Relaxed point defects in InSiO3 (P-31m)

Each is one defect in a periodic cell, named by the atoms that it adds and removes. Nearby atoms may have rearranged, and its site needn't be the most stable one. Unless it was free, the lattice is the bulk crystal's, which may come from another functional.

O in place of one Si atom (In16O49Si15, charge +4), loosely relaxed in r2SCAN:
80
Lattice="-4.7497 -8.2267 0 -9.4993 0 0 0 0 -13.6536" pbc="T T T"
Si -7.168 -6.94 -13.59
Si -7.164 -1.367 -13.637
O -5.176 -5.456 -13.192
O -12.435 -5.576 -12.877
O -3.325 -2.72 -12.921
O -10.282 -6.758 -12.758
O -10.065 -4.162 -12.758
O -12.452 -8.196 -12.698
O -8.019 -5.71 -12.658
O -10.457 -1.666 -12.685
O -5.645 -1.651 -12.687
O -5.472 -4.308 -12.578
O -8.092 -2.5 -12.641
O -2.899 -0.066 -12.623
O -5.732 -6.61 -12.446
In -11.811 -4.045 -11.582
In -9.413 -0.249 -11.55
In -4.753 -0.076 -11.584
In -7.45 -4.101 -11.485
In -2.37 -4.064 -8.877
In -4.75 -0.019 -8.881
In -4.732 -8.186 -8.85
In -7.166 -4.103 -8.821
O -11.313 -8.199 -7.81
O -6.54 -8.219 -7.807
O -8.618 -6.652 -7.83
O -3.85 -6.64 -7.761
O -6.213 -5.662 -7.819
O -8.963 -4.09 -7.769
O -6.219 -2.537 -7.828
O -3.837 -1.559 -7.781
O -8.615 -1.54 -7.783
O -11.022 -5.582 -7.713
O -4.106 -4.095 -7.719
O -1.504 -2.584 -7.669
Si -11.866 -6.856 -6.815
Si -7.144 -6.839 -6.848
Si -9.481 -5.488 -6.814
Si -4.779 -5.465 -6.813
Si -9.464 -2.716 -6.783
Si -4.782 -2.711 -6.814
Si -7.119 -1.367 -6.833
Si -2.387 -1.313 -6.802
O -7.704 -8.186 -5.86
O -8.015 -5.667 -5.87
O -5.665 -1.532 -5.868
O -12.429 -8.225 -5.834
O -10.405 -6.644 -5.845
O -5.677 -6.647 -5.845
O -5.33 -4.095 -5.845
O -8 -2.535 -5.839
O -0.905 -1.543 -5.784
O -3.34 -5.756 -5.724
O -9.953 -4.098 -5.716
O -3.345 -2.424 -5.73
In -2.378 -4.085 -5.246
In -4.732 -8.172 -4.857
In -9.501 -8.221 -4.804
In -7.139 -4.122 -4.778
In -9.546 -8.085 -2.165
In -6.953 -4.138 -2.077
In -4.703 -8.098 -1.95
O -4.527 -3.812 -1.403
O -13.066 -6.602 -1.176
O -10.732 -5.802 -1.164
In -2.667 -4.389 -1.211
O -10.992 -2.62 -1.07
O -8.484 -6.698 -1.006
O -8.789 -4.111 -0.969
O -6.36 -2.492 -0.988
O -8.656 -1.503 -0.957
O -3.852 -1.358 -1.016
O -6.489 -0.06 -0.963
O -6.28 -5.804 -0.935
O -1.705 -0.021 -0.899
Si -4.795 -2.567 -0.282
Si -9.399 -5.502 -0.067
Si -9.505 -2.78 -0.089
Si -2.368 -1.417 -0.063
Si -11.748 -6.914 -0.046

O in place of one Si atom (In16O49Si15, charge -2), loosely relaxed in r2SCAN:
80
Lattice="-4.7497 -8.2267 0 -9.4993 0 0 0 0 -13.6536" pbc="T T T"
Si -11.841 -6.788 -13.552
Si -2.349 -1.452 -13.641
O -5.181 -5.346 -13.277
O -7.895 -5.642 -12.876
O -7.599 -8.221 -12.659
O -10.223 -6.716 -12.668
O -5.747 -6.56 -12.687
O -3.295 -2.63 -12.696
O -8.05 -2.503 -12.689
O -7.684 -0.017 -12.665
O -9.917 -4.127 -12.618
O -10.391 -1.6 -12.647
O -5.656 -1.631 -12.609
O -5.39 -4.114 -12.456
O -12.515 -5.874 -12.309
In -4.722 -8.173 -11.662
In -11.792 -4.153 -11.629
In -7.377 -4.102 -11.597
In -4.671 -0.065 -11.64
In -9.492 -8.22 -8.899
In -4.778 -8.207 -8.909
In -7.166 -4.098 -8.88
In -2.36 -4.075 -8.903
O -11.298 -8.211 -7.81
O -6.568 -8.212 -7.801
O -3.86 -6.657 -7.823
O -8.615 -6.65 -7.796
O -6.235 -5.658 -7.833
O -10.986 -5.649 -7.788
O -8.953 -4.092 -7.787
O -4.17 -4.098 -7.818
O -6.234 -2.54 -7.825
O -1.484 -2.531 -7.773
O -8.616 -1.538 -7.812
O -3.855 -1.545 -7.782
Si -11.888 -6.84 -6.829
Si -7.135 -6.831 -6.821
Si -9.515 -5.462 -6.802
Si -4.756 -5.47 -6.838
Si -9.515 -2.718 -6.796
Si -4.751 -2.741 -6.825
Si -7.139 -1.356 -6.834
Si -2.38 -1.358 -6.797
O -12.464 -8.215 -5.858
O -5.657 -6.655 -5.87
O -3.287 -5.659 -5.86
O -5.344 -4.104 -5.874
O -8.027 -2.546 -5.856
O -5.663 -1.555 -5.857
O -7.713 -8.205 -5.837
O -10.41 -6.657 -5.835
O -8.026 -5.638 -5.847
O -10.096 -4.093 -5.819
O -3.279 -2.551 -5.823
O -0.899 -1.521 -5.826
In -4.768 -0.002 -4.767
In -4.754 -8.187 -4.698
In -7.12 -4.079 -4.699
In -2.393 -4.126 -4.686
In -4.809 -0.054 -2.074
In -4.752 -7.884 -1.988
In -6.836 -4.218 -1.975
In -2.644 -4.397 -1.93
O -6.359 -6.144 -1.544
O -4.447 -3.874 -1.215
O -13.029 -6.54 -1.117
O -8.669 -6.759 -1.016
O -8.824 -4.104 -1.019
O -8.66 -1.465 -0.985
O -1.761 -0.154 -0.961
O -10.888 -5.62 -0.868
O -11.024 -2.699 -0.934
O -6.305 -2.503 -0.935
O -3.868 -1.475 -0.901
O -6.476 -0.005 -0.892
Si -7.134 -6.92 -0.227
Si -9.485 -2.747 -0.086
Si -9.42 -5.488 -0.032
Si -4.776 -2.716 -0.047
Si -7.172 -1.336 -0.014

O in place of one Si atom (In16O49Si15, charge -4), loosely relaxed in r2SCAN:
80
Lattice="-4.7497 -8.2267 0 -9.4993 0 0 0 0 -13.6536" pbc="T T T"
Si -9.38 -5.371 -13.522
Si -2.448 -1.292 -13.524
O -12.572 -5.391 -13.138
Si -7.044 -6.766 -13.005
O -5.59 -4.212 -12.895
O -12.53 -8.019 -12.769
O -3.469 -2.598 -12.764
O -10.402 -6.588 -12.656
O -10.107 -4.038 -12.664
O -8.16 -2.334 -12.566
O -5.778 -1.597 -12.631
O -1.066 -1.636 -12.499
O -3.081 -0.04 -12.398
O -8.138 -5.577 -12.249
O -5.939 -6.698 -11.762
In -2.471 -4.141 -11.703
In -9.726 -8.213 -11.585
In -7.17 -3.859 -11.551
In -9.476 -0.084 -11.593
In -11.844 -4.207 -8.925
In -7.038 -4.15 -8.868
In -9.414 -0.114 -8.894
In -4.733 -0.091 -8.878
O -8.548 -6.764 -7.82
O -13.289 -6.742 -7.826
O -10.917 -5.768 -7.838
O -6.175 -5.75 -7.839
O -8.866 -4.209 -7.826
O -4.135 -4.191 -7.822
O -10.917 -2.653 -7.844
O -6.15 -2.609 -7.759
O -8.529 -1.664 -7.803
O -3.799 -1.646 -7.806
O -6.512 -0.09 -7.773
O -1.754 -0.095 -7.833
Si -11.837 -6.937 -6.812
Si -7.06 -6.945 -6.838
Si -9.443 -5.568 -6.833
Si -4.698 -5.571 -6.822
Si -9.432 -2.839 -6.817
Si -4.688 -2.829 -6.781
Si -7.081 -1.459 -6.762
Si -2.314 -1.472 -6.84
O -10.345 -6.755 -5.863
O -5.577 -6.79 -5.914
O -7.963 -5.755 -5.874
O -12.707 -5.733 -5.871
O -10.043 -4.208 -5.873
O -5.287 -4.208 -5.857
O -7.964 -2.666 -5.854
O -3.199 -2.666 -5.858
O -10.343 -1.649 -5.888
O -2.901 -0.097 -5.862
O -5.568 -1.61 -5.798
O -7.672 -0.079 -5.832
In -9.481 -0.13 -4.653
In -4.661 -0.023 -4.686
In -7.057 -4.268 -4.601
In -11.811 -4.214 -4.619
O -6.315 -6.135 -2.892
In -5.053 -7.605 -2.05
In -9.385 -7.77 -1.94
In -6.815 -4.312 -1.93
In -2.638 -4.399 -1.778
O -12.886 -6.528 -1.536
O -4.476 -3.624 -1.488
O -10.591 -5.728 -1.125
O -6.404 -2.401 -0.994
O -11.175 -8.186 -0.906
O -1.585 -2.507 -0.927
O -8.762 -1.358 -0.91
O -3.878 -1.219 -0.89
O -8.749 -4.004 -0.808
O -8.303 -6.513 -0.64
O -6.361 -8.01 -0.452
Si -11.835 -6.732 -0.17
O -6.085 -5.282 -0.153
Si -4.854 -2.59 -0.232
Si -7.258 -1.243 -0.052
Si -9.572 -2.646 -0.023

O in place of one Si atom (In16O49Si15, charge -6), loosely relaxed in r2SCAN:
80
Lattice="-4.7497 -8.2267 0 -9.4993 0 0 0 0 -13.6536" pbc="T T T"
Si -4.647 -2.673 -13.558
Si -9.461 -2.636 -13.617
Si -2.282 -1.215 -13.569
Si -9.634 -5.378 -13.511
Si -7.239 -6.705 -13.181
O -7.7 -0.073 -12.786
O -10.571 -6.632 -12.677
O -10.3 -3.997 -12.656
O -3.133 -2.382 -12.67
O -5.617 -1.418 -12.726
O -7.964 -2.616 -12.621
O -10.301 -1.395 -12.607
O -7.831 -8.209 -12.54
O -12.933 -6.021 -12.541
O -8.418 -5.676 -12.281
O -4.943 -3.694 -12.151
In -6.844 -4.307 -11.834
In -2.812 -4.246 -11.784
In -4.648 -7.814 -11.75
O -6.244 -6.57 -11.731
In -9.65 -8.101 -11.599
In -11.844 -4.209 -9.006
In -7.062 -4.165 -9.034
In -9.398 -0.057 -8.999
In -4.715 -0.069 -8.904
O -1.736 -0.083 -7.856
O -13.275 -6.724 -7.804
O -8.54 -6.747 -7.827
O -10.912 -5.744 -7.817
O -6.169 -5.724 -7.826
O -8.856 -4.189 -7.822
O -4.111 -4.181 -7.793
O -10.928 -2.658 -7.844
O -6.17 -2.626 -7.786
O -8.548 -1.618 -7.833
O -3.803 -1.633 -7.827
O -6.496 -0.074 -7.789
Si -7.042 -6.921 -6.858
Si -2.311 -1.455 -6.878
Si -11.822 -6.92 -6.82
Si -4.7 -5.555 -6.827
Si -9.425 -5.547 -6.841
Si -9.423 -2.822 -6.85
Si -4.71 -2.829 -6.813
Si -7.086 -1.46 -6.804
O -5.564 -6.788 -5.916
O -10.331 -6.744 -5.858
O -7.956 -5.745 -5.877
O -10.036 -4.192 -5.869
O -7.976 -2.632 -5.876
O -3.216 -2.629 -5.866
O -10.354 -1.646 -5.897
O -2.892 -0.083 -5.894
O -12.698 -5.727 -5.838
O -5.278 -4.197 -5.838
O -5.573 -1.606 -5.836
O -7.65 -0.066 -5.845
In -11.812 -4.166 -4.694
In -9.454 -0.147 -4.69
In -4.651 -0.04 -4.714
In -7.031 -4.296 -4.546
O -6.344 -5.949 -3.095
In -5.19 -7.461 -2.181
In -9.413 -8.051 -1.941
In -2.418 -4.008 -1.908
In -7.003 -4.308 -1.821
O -13.124 -6.625 -1.329
O -1.423 -2.365 -0.979
O -8.554 -1.57 -0.983
O -3.726 -1.362 -0.967
O -6.481 -0.004 -1.025
O -10.99 -5.598 -0.946
O -8.956 -4.09 -0.856
O -4.133 -3.892 -0.928
O -6.154 -2.585 -0.892
O -8.623 -6.564 -0.757
O -6.428 -7.93 -0.596
O -6.469 -5.365 -0.158
Si -12.009 -6.86 -0.11
Si -7.121 -1.404 -0.067

O in place of one Si atom (In16O49Si15, charge +1, atomic moments summing to 0.9 μB), loosely relaxed in r2SCAN:
80
Lattice="-4.7497 -8.2267 0 -9.4993 0 0 0 0 -13.6536" pbc="T T T"
Si -9.505 -2.742 -13.652
Si -11.852 -6.853 -13.588
Si -7.156 -6.864 -13.622
Si -9.502 -5.471 -13.646
Si -7.139 -1.387 -13.65
Si -2.35 -1.367 -13.64
O -4.986 -5.218 -13.408
O -10.358 -6.704 -12.669
O -8.056 -5.661 -12.673
O -5.361 -4.127 -12.694
O -8.018 -2.576 -12.676
O -3.293 -2.581 -12.724
O -10.392 -1.561 -12.652
O -5.639 -1.599 -12.691
O -7.67 -0.043 -12.662
O -2.973 -0.016 -12.652
O -10.057 -4.106 -12.645
O -5.847 -6.693 -12.461
O -12.677 -5.804 -12.507
In -11.867 -4.106 -11.59
In -9.44 -0.001 -11.572
In -4.775 -0.041 -11.554
In -7.319 -4.14 -11.5
In -14.246 -8.225 -8.864
In -2.378 -4.105 -8.867
In -4.749 -0.008 -8.858
In -7.112 -4.112 -8.828
O -11.301 -8.225 -7.806
O -8.596 -6.664 -7.815
O -3.848 -6.665 -7.805
O -10.975 -5.671 -7.815
O -6.217 -5.682 -7.812
O -8.93 -4.113 -7.814
O -4.18 -4.113 -7.809
O -10.97 -2.552 -7.808
O -6.214 -2.543 -7.813
O -8.594 -1.562 -7.81
O -3.843 -1.564 -7.803
O -1.801 -0.002 -7.81
Si -11.875 -6.851 -6.832
Si -7.123 -6.859 -6.83
Si -9.501 -5.483 -6.834
Si -4.745 -5.485 -6.826
Si -9.498 -2.742 -6.829
Si -4.743 -2.744 -6.823
Si -7.124 -1.368 -6.827
Si -2.371 -1.374 -6.827
O -10.401 -6.66 -5.855
O -8.024 -5.675 -5.854
O -10.067 -4.114 -5.851
O -5.326 -4.114 -5.851
O -8.022 -2.555 -5.853
O -10.397 -1.563 -5.851
O -12.443 -8.225 -5.845
O -5.651 -6.664 -5.848
O -3.275 -5.672 -5.847
O -3.272 -2.556 -5.842
O -5.65 -1.565 -5.846
O -2.943 -0.001 -5.848
In -9.502 -8.222 -4.81
In -4.751 -8.225 -4.799
In -11.865 -4.118 -4.784
In -7.126 -4.117 -4.788
In -9.515 -8.158 -2.122
In -11.831 -4.144 -2.072
In -7.139 -4.088 -2.084
In -0.049 -0.045 -2.079
O -4.213 -3.923 -1.16
O -13.131 -6.801 -1.124
O -11.282 -8.221 -0.972
O -8.602 -6.668 -0.973
O -6.331 -5.723 -1.011
O -8.935 -4.109 -0.98
O -6.243 -2.536 -0.994
O -1.475 -2.547 -0.979
O -8.604 -1.561 -0.971
O -3.836 -1.465 -1.002
O -6.522 -8.214 -0.922
O -10.968 -5.647 -0.925
Si -4.724 -2.646 -0.113

O in place of one Si atom (In16O49Si15, charge +3, atomic moments summing to 0.9 μB), loosely relaxed in r2SCAN:
80
Lattice="-4.7497 -8.2267 0 -9.4993 0 0 0 0 -13.6536" pbc="T T T"
Si -11.738 -6.91 -13.643
Si -7.147 -6.943 -13.598
Si -7.165 -1.369 -13.634
O -5.16 -5.449 -13.171
O -12.438 -5.561 -12.862
O -3.315 -2.707 -12.915
O -12.422 -8.204 -12.659
O -10.266 -6.754 -12.738
O -8.003 -5.709 -12.662
O -10.055 -4.162 -12.744
O -10.449 -1.668 -12.659
O -5.63 -1.639 -12.7
O -8.071 -2.511 -12.627
O -2.897 -0.059 -12.614
O -5.447 -4.318 -12.546
O -5.724 -6.611 -12.436
In -11.811 -4.05 -11.572
In -4.745 -0.079 -11.573
In -7.447 -4.113 -11.476
In -9.412 -0.235 -11.547
In -4.742 -8.183 -8.851
In -2.385 -4.075 -8.887
In -4.746 -0.021 -8.881
In -7.18 -4.09 -8.815
O -11.312 -8.198 -7.828
O -6.563 -8.217 -7.836
O -8.625 -6.644 -7.836
O -3.851 -6.628 -7.788
O -6.225 -5.656 -7.836
O -8.978 -4.092 -7.774
O -6.223 -2.533 -7.831
O -8.616 -1.551 -7.811
O -3.845 -1.563 -7.786
O -11.03 -5.584 -7.713
O -4.117 -4.095 -7.721
O -1.519 -2.592 -7.698
Si -7.141 -6.838 -6.853
Si -11.881 -6.872 -6.82
Si -9.488 -5.488 -6.817
Si -4.795 -5.478 -6.82
Si -9.482 -2.702 -6.794
Si -4.791 -2.708 -6.818
Si -7.134 -1.352 -6.837
Si -2.382 -1.315 -6.814
O -7.712 -8.186 -5.873
O -5.682 -6.658 -5.871
O -8.02 -5.663 -5.872
O -5.342 -4.095 -5.85
O -8.009 -2.536 -5.855
O -5.676 -1.531 -5.867
O -7.708 0 -5.86
O -10.413 -6.649 -5.847
O -0.908 -1.531 -5.825
O -3.352 -5.762 -5.734
O -9.962 -4.096 -5.72
O -3.352 -2.423 -5.728
In -2.39 -4.092 -5.27
In -9.503 -8.224 -4.807
In -4.748 -8.174 -4.787
In -7.151 -4.114 -4.77
In -9.544 -8.072 -2.168
In -4.731 -8.19 -2.077
In -6.97 -4.135 -2.089
O -4.507 -3.817 -1.383
O -13.049 -6.691 -1.158
In -2.643 -4.361 -1.158
O -10.739 -5.802 -1.145
O -10.973 -2.599 -1.056
O -8.478 -6.698 -1.005
O -8.795 -4.112 -0.965
O -6.346 -2.488 -0.997
O -3.836 -1.344 -1.024
O -6.507 -0.041 -0.967
O -6.278 -5.793 -0.946
O -8.645 -1.506 -0.934
O -1.674 -0.014 -0.874
Si -4.778 -2.549 -0.288
Si -9.389 -5.507 -0.055
Si -9.487 -2.77 -0.069
Si -2.349 -1.392 -0.048

O in place of one Si atom (In16O49Si15, charge -1, atomic moments summing to 0.9 μB), loosely relaxed in r2SCAN:
80
Lattice="-4.7497 -8.2267 0 -9.4993 0 0 0 0 -13.6536" pbc="T T T"
O -4.95 -5.442 -13.024
O -7.949 -5.661 -12.795
O -10.313 -6.699 -12.661
O -9.955 -4.127 -12.66
O -3.31 -2.62 -12.716
O -8.059 -2.506 -12.687
O -7.709 -0.002 -12.691
O -7.608 -8.213 -12.631
O -10.423 -1.627 -12.646
O -5.666 -1.648 -12.628
O -5.725 -6.541 -12.52
O -5.403 -4.147 -12.48
O -12.457 -5.821 -12.358
In -7.38 -4.096 -11.57
In -11.752 -4.031 -11.591
In -9.467 -0.072 -11.615
In -4.707 -0.064 -11.641
In -9.501 -8.222 -8.902
In -4.772 -8.223 -8.887
In -7.162 -4.094 -8.866
In -2.362 -4.08 -8.882
O -11.302 -8.215 -7.813
O -6.569 -8.216 -7.814
O -8.616 -6.656 -7.807
O -3.859 -6.659 -7.837
O -10.984 -5.659 -7.81
O -6.236 -5.663 -7.84
O -8.953 -4.096 -7.796
O -4.18 -4.099 -7.836
O -6.233 -2.538 -7.827
O -1.481 -2.53 -7.787
O -8.61 -1.551 -7.808
O -3.857 -1.546 -7.796
Si -4.757 -5.473 -6.851
Si -11.89 -6.844 -6.838
Si -7.136 -6.838 -6.834
Si -9.515 -5.467 -6.817
Si -9.514 -2.725 -6.801
Si -4.753 -2.739 -6.835
Si -7.137 -1.359 -6.832
Si -2.382 -1.359 -6.809
O -12.466 -8.216 -5.858
O -5.657 -6.658 -5.883
O -3.287 -5.659 -5.876
O -8.029 -5.648 -5.855
O -5.342 -4.107 -5.886
O -8.028 -2.55 -5.853
O -5.663 -1.557 -5.856
O -7.708 -8.21 -5.845
O -10.413 -6.656 -5.848
O -10.097 -4.1 -5.833
O -3.281 -2.553 -5.84
O -0.901 -1.528 -5.833
In -9.517 -8.224 -4.793
In -4.761 -8.189 -4.724
In -7.117 -4.093 -4.733
In -2.395 -4.126 -4.712
In -4.791 -0.025 -2.111
In -4.765 -7.9 -1.999
In -2.612 -4.325 -1.975
In -6.865 -4.212 -2.017
O -6.322 -6.032 -1.334
O -4.421 -3.9 -1.199
O -13.065 -6.555 -1.098
O -8.67 -6.762 -0.981
O -8.829 -4.108 -1.014
O -11.025 -2.666 -0.958
O -6.307 -2.511 -0.959
O -8.66 -1.472 -0.988
O -10.891 -5.634 -0.929
O -3.869 -1.453 -0.923
O -1.755 -0.109 -0.932
O -6.467 -0.02 -0.92
Si -7.146 -6.896 -0.153
Si -9.49 -2.746 -0.103
Si -4.776 -2.71 -0.096
Si -11.826 -6.838 -0.003
Si -9.437 -5.478 -0.044
Si -2.366 -1.429 -0.003
Si -7.169 -1.349 -0.021

O in place of one Si atom (In16O49Si15, charge -3, atomic moments summing to 0.7 μB), loosely relaxed in r2SCAN:
80
Lattice="-4.7497 -8.2267 0 -9.4993 0 0 0 0 -13.6536" pbc="T T T"
Si -2.454 -1.254 -13.561
Si -9.401 -5.346 -13.545
O -12.596 -5.365 -13.11
Si -7.051 -6.731 -13.038
O -5.614 -4.184 -12.902
O -12.544 -7.995 -12.762
O -3.464 -2.56 -12.788
O -10.405 -6.567 -12.673
O -10.114 -4.002 -12.687
O -5.774 -1.562 -12.654
O -8.156 -2.309 -12.598
O -7.84 -8.221 -12.466
O -1.06 -1.574 -12.544
O -8.148 -5.544 -12.286
O -5.958 -6.686 -11.781
In -2.472 -4.098 -11.702
In -9.709 -8.184 -11.588
In -9.487 -0.055 -11.558
In -7.193 -3.839 -11.538
In -11.816 -4.215 -8.913
In -7.042 -4.168 -8.851
In -9.389 -0.184 -8.865
In -4.748 -0.134 -8.87
O -13.288 -6.794 -7.806
O -8.547 -6.809 -7.823
O -10.918 -5.803 -7.831
O -6.174 -5.774 -7.832
O -8.858 -4.244 -7.788
O -4.116 -4.225 -7.818
O -10.894 -2.68 -7.798
O -3.784 -1.676 -7.792
O -1.729 -0.133 -7.808
O -6.143 -2.648 -7.728
O -8.516 -1.71 -7.725
O -6.514 -0.137 -7.741
Si -11.833 -6.978 -6.798
Si -7.062 -6.984 -6.85
Si -9.449 -5.612 -6.829
Si -4.682 -5.602 -6.833
Si -9.419 -2.889 -6.759
Si -4.67 -2.857 -6.776
Si -2.298 -1.505 -6.813
Si -7.062 -1.506 -6.709
O -10.345 -6.794 -5.859
O -5.584 -6.799 -5.903
O -12.705 -5.774 -5.861
O -7.977 -5.819 -5.868
O -10.044 -4.257 -5.845
O -5.25 -4.24 -5.846
O -7.935 -2.735 -5.776
O -3.187 -2.697 -5.847
O -10.328 -1.685 -5.825
O -5.549 -1.645 -5.771
O -7.669 -0.12 -5.78
O -2.885 -0.13 -5.845
In -9.508 -0.1 -4.681
In -4.65 -0.043 -4.68
In -6.977 -4.433 -4.644
In -11.821 -4.249 -4.617
O -6.351 -5.85 -3.107
In -9.423 -7.742 -1.951
In -4.948 -7.723 -2.034
In -2.664 -4.357 -1.801
In -6.832 -4.246 -1.837
O -12.933 -6.488 -1.526
O -4.501 -3.6 -1.484
O -10.626 -5.689 -1.13
O -1.591 -2.461 -0.956
O -6.413 -2.342 -1.029
O -11.205 -8.14 -0.919
O -8.778 -3.96 -0.852
O -8.765 -1.318 -0.929
O -3.887 -1.194 -0.923
O -8.306 -6.451 -0.704
O -6.372 -7.955 -0.536
Si -11.862 -6.693 -0.156
Si -4.852 -2.539 -0.243
O -6.073 -5.276 -0.149
Si -9.586 -2.605 -0.031
Si -7.258 -1.199 -0.046
